Relaxed surfaces of MgAg (Pm-3m)

Miller indices refer to the conventional cell with roughly a = 3.3 Å. A slab's termination, or an adsorbate's site, needn't be the most stable one. Unless it was free, the lattice is the bulk crystal's, which may come from another functional.

A (100) slab with Ag beyond the crystal's formula (5 Ag and 4 Mg atoms), relaxed in r2SCAN:
9
Lattice="3.3039 0 0 0 3.3039 0 0 0 27.6154" pbc="T T F"
Ag 1.652 1.652 7.299
Mg 0 0 8.859
Ag 1.652 1.652 10.55
Mg 0 0 12.156
Ag 1.652 1.652 13.808
Mg 0 0 15.459
Ag 1.652 1.652 17.065
Mg 0 0 18.757
Ag 1.652 1.652 20.316

A (100) slab with Ag2 beyond the crystal's formula (10 Ag and 8 Mg atoms), relaxed in r2SCAN:
18
Lattice="4.6724 0 0 0 4.6724 0 0 0 27.6154" pbc="T T F"
Mg 2.336 2.336 7.24
Ag 0 0 7.315
Ag 2.336 0 8.845
Ag 0 2.336 8.845
Mg 0 0 10.481
Mg 2.336 2.336 10.526
Ag 2.336 0 12.138
Ag 0 2.336 12.138
Mg 0 0 13.808
Mg 2.336 2.336 13.808
Ag 2.336 0 15.478
Ag 0 2.336 15.478
Mg 0 0 17.135
Mg 2.336 2.336 17.09
Ag 2.336 0 18.77
Ag 0 2.336 18.77
Ag 0 0 20.301
Mg 2.336 2.336 20.375

A (100) slab with Mg beyond the crystal's formula (4 Ag and 5 Mg atoms), relaxed in r2SCAN:
9
Lattice="3.3039 0 0 0 3.3039 0 0 0 27.6154" pbc="T T F"
Mg 0 0 7.288
Ag 1.652 1.652 8.824
Mg 0 0 10.514
Ag 1.652 1.652 12.16
Mg 0 0 13.808
Ag 1.652 1.652 15.455
Mg 0 0 17.101
Ag 1.652 1.652 18.791
Mg 0 0 20.328

A (100) slab (8 Ag and 8 Mg atoms), relaxed in r2SCAN:
16
Lattice="3.3039 0 0 0 6.6077 0 0 0 27.6154" pbc="T T F"
Ag 1.652 4.956 7.417
Mg 0 0.042 8.882
Mg 0 3.262 8.882
Ag 1.652 1.652 10.494
Ag 1.652 4.956 10.571
Mg 0 0.018 12.165
Mg 0 3.286 12.165
Ag 1.652 1.652 13.81
Ag 1.652 4.956 13.805
Mg 0 3.322 15.451
Mg 0 6.59 15.451
Ag 1.652 1.652 17.044
Ag 1.652 4.956 17.121
Mg 0 3.346 18.734
Mg 0 6.566 18.734
Ag 1.652 1.652 20.198

A (100) slab with Mg3 beyond the crystal's formula (3 Ag and 6 Mg atoms), relaxed in r2SCAN:
9
Lattice="3.3039 0 0 0 3.3039 0 0 0 27.6154" pbc="T T F"
Mg 1.652 1.652 6.898
Mg 0 0 8.919
Ag 1.652 1.652 10.502
Mg 0 0 12.17
Ag 1.652 1.652 13.808
Mg 0 0 15.446
Ag 1.652 1.652 17.114
Mg 0 0 18.696
Mg 1.652 1.652 20.717
